Relaxed crystal structures

Rb2Hf3O6(O2) (P-1), relaxed in HSE06:
{"group": "P-1", "cell": {"a": 8.55, "b": 8.564, "c": 7.991, "alpha": 110.49, "beta": 58.58, "gamma": 120}, "sites": [["Hf", "2i", 0.2766, 0.8561, -0.0017], ["Hf", "2i", 0.4238, 0.2796, -0.0085], ["Hf", "2i", 0.1402, 0.4202, 0.003], ["Rb", "2i", 0.8036, 0.037, 0.4268], ["Rb", "2i", 0.6942, 0.4821, 0.4927], ["O", "2i", 0.1436, 0.0503, 0.0882], ["O", "2i", 0.2296, 0.0951, 0.2247], ["O", "2i", 0.8673, 0.2554, 0.1805], ["O", "2i", 0.6901, 0.722, 0.1811], ["O", "2i", 0.3132, 0.4893, 0.1534], ["O", "2i", 0.4688, 0.9218, 0.1489], ["O", "2i", 0.0255, 0.6461, 0.1566], ["O", "2i", 0.6142, 0.3472, 0.1321]]}

Rb2Hf3O6(O2) (P21/m), relaxed in HSE06:
{"group": "P2_1/m", "cell": {"a": 9.948, "b": 4.082, "c": 10.143, "beta": 99.84}, "sites": [["Rb", "2e", 0.1133, 0.25, 0.1654], ["Rb", "2e", 0.6365, 0.25, 0.0089], ["Hf", "2e", 0.1657, 0.25, 0.7167], ["Hf", "2e", 0.4749, 0.25, 0.6289], ["Hf", "2e", 0.7813, 0.25, 0.5344], ["O", "2e", 0.2545, 0.25, 0.5164], ["O", "2e", 0.386, 0.25, 0.7865], ["O", "2e", 0.5483, 0.25, 0.4292], ["O", "2e", 0.6733, 0.25, 0.6941], ["O", "2e", 0.8231, 0.25, 0.3422], ["O", "2e", 0.9607, 0.25, 0.6422], ["O", "4f", 0.1364, 0.0715, 0.9003]]}

Cs2Hf3O6(O2) (C2/m), relaxed in HSE06:
{"group": "C2/m", "cell": {"a": 24.976, "b": 4.082, "c": 9.781, "beta": 106.27}, "sites": [["Hf", "4i", 0.3461, 0, 0.9398], ["Hf", "4i", 0.3034, 0, 0.5841], ["Hf", "4i", 0.261, 0, 0.2263], ["Cs", "4i", 0.3931, 0.5, 0.2951], ["Cs", "4i", 0.4566, 0.5, 0.8131], ["O", "4i", 0.2588, 0, 0.7585], ["O", "4i", 0.3693, 0, 0.7469], ["O", "4i", 0.2197, 0, 0.4179], ["O", "4i", 0.3281, 0, 0.4102], ["O", "4i", 0.18, 0, 0.0965], ["O", "4i", 0.3108, 0, 0.1063], ["O", "8j", 0.4235, 0.1794, 0.0543]]}

Rb2Hf3O6(O2) (C2/m), relaxed in HSE06:
{"group": "C2/m", "cell": {"a": 24.187, "b": 4.077, "c": 9.718, "beta": 106.94}, "sites": [["Hf", "4i", 0.3505, 0, 0.9443], ["Hf", "4i", 0.3061, 0, 0.585], ["Hf", "4i", 0.26, 0, 0.2254], ["Rb", "4i", 0.3873, 0.5, 0.28], ["Rb", "4i", 0.4575, 0.5, 0.8266], ["O", "4i", 0.26, 0, 0.7592], ["O", "4i", 0.3746, 0, 0.751], ["O", "4i", 0.2184, 0, 0.4175], ["O", "4i", 0.331, 0, 0.4098], ["O", "4i", 0.1759, 0, 0.0935], ["O", "4i", 0.3108, 0, 0.1045], ["O", "8j", 0.4294, 0.1798, 0.0688]]}

K2Hf3O6(O2) (C2/m), relaxed in HSE06:
{"group": "C2/m", "cell": {"a": 23.492, "b": 4.06, "c": 9.67, "beta": 107.17}, "sites": [["Hf", "4i", 0.3541, 0, 0.9465], ["Hf", "4i", 0.3088, 0, 0.5852], ["Hf", "4i", 0.2597, 0, 0.2252], ["K", "4i", 0.3846, 0.5, 0.2663], ["K", "4i", 0.4579, 0.5, 0.835], ["O", "4i", 0.261, 0, 0.7595], ["O", "4i", 0.3794, 0, 0.7532], ["O", "4i", 0.2174, 0, 0.4176], ["O", "4i", 0.3337, 0, 0.4085], ["O", "4i", 0.1726, 0, 0.0923], ["O", "4i", 0.3116, 0, 0.1034], ["O", "8j", 0.4343, 0.1806, 0.0777]]}

K2Hf3O6(O2) (C2/m), relaxed in HSEsol:
{"group": "C2/m", "cell": {"a": 23.249, "b": 4.03, "c": 9.587, "beta": 106.99}, "sites": [["Hf", "4i", 0.3547, 0, 0.9452], ["Hf", "4i", 0.3091, 0, 0.5843], ["Hf", "4i", 0.2592, 0, 0.2244], ["K", "4i", 0.3837, 0.5, 0.2623], ["K", "4i", 0.4582, 0.5, 0.8358], ["O", "4i", 0.2616, 0, 0.7596], ["O", "4i", 0.3802, 0, 0.7518], ["O", "4i", 0.2173, 0, 0.418], ["O", "4i", 0.3337, 0, 0.4063], ["O", "4i", 0.1716, 0, 0.0929], ["O", "4i", 0.3112, 0, 0.1013], ["O", "8j", 0.435, 0.1807, 0.0775]]}

Na2Hf3O6(O2) (C2/m), relaxed in HSE06:
{"group": "C2/m", "cell": {"a": 22.035, "b": 3.997, "c": 9.83, "beta": 109.57}, "sites": [["Hf", "4i", 0.3584, 0, 0.9504], ["Hf", "4i", 0.314, 0, 0.5917], ["Hf", "4i", 0.2662, 0, 0.2353], ["Na", "4i", 0.3902, 0.5, 0.2183], ["Na", "4i", 0.4578, 0.5, 0.8496], ["O", "4i", 0.26, 0, 0.7585], ["O", "4i", 0.3887, 0, 0.7692], ["O", "4i", 0.2157, 0, 0.4135], ["O", "4i", 0.342, 0, 0.4236], ["O", "4i", 0.1718, 0, 0.0854], ["O", "4i", 0.3224, 0, 0.1207], ["O", "8j", 0.4456, 0.1829, 0.0872]]}

K2Hf3O6(O2) (P21/m), relaxed in HSE06:
{"group": "P2_1/m", "cell": {"a": 9.894, "b": 4.063, "c": 9.831, "beta": 100.69}, "sites": [["K", "2e", 0.099, 0.25, 0.1635], ["K", "2e", 0.6359, 0.25, 0.0023], ["Hf", "2e", 0.17, 0.25, 0.726], ["Hf", "2e", 0.4775, 0.25, 0.6339], ["Hf", "2e", 0.7821, 0.25, 0.5356], ["O", "2e", 0.2549, 0.25, 0.5178], ["O", "2e", 0.3926, 0.25, 0.7985], ["O", "2e", 0.5471, 0.25, 0.427], ["O", "2e", 0.6777, 0.25, 0.7012], ["O", "2e", 0.8204, 0.25, 0.3358], ["O", "2e", 0.9632, 0.25, 0.6485], ["O", "4f", 0.1427, 0.0703, 0.9152]]}

K2Hf3O6(O2) (Cmcm), relaxed in HSE06:
{"group": "Cmcm", "cell": {"a": 4.069, "b": 25.169, "c": 17.301}, "sites": [["Hf", "8f", 0, 0.399, 0.8673], ["Hf", "8f", 0, 0.3059, 0.0123], ["Hf", "8f", 0, 0.2088, 0.1398], ["K", "4c", 0, 0.8008, 0.25], ["K", "4c", 0, 1.0214, 0.25], ["K", "8f", 0, 0.943, 0.0329], ["O", "8f", 0, 0.3023, 0.8812], ["O", "8f", 0, 0.381, 0.9922], ["O", "8f", 0, 0.2134, 0.0105], ["O", "8f", 0, 0.2915, 0.1237], ["O", "8f", 0, 0.1272, 0.1348], ["O", "4c", 0, 0.2234, 0.25], ["O", "4c", 0, 0.5951, 0.25], ["O", "16h", 0.1802, 0.4742, 0.8897]]}
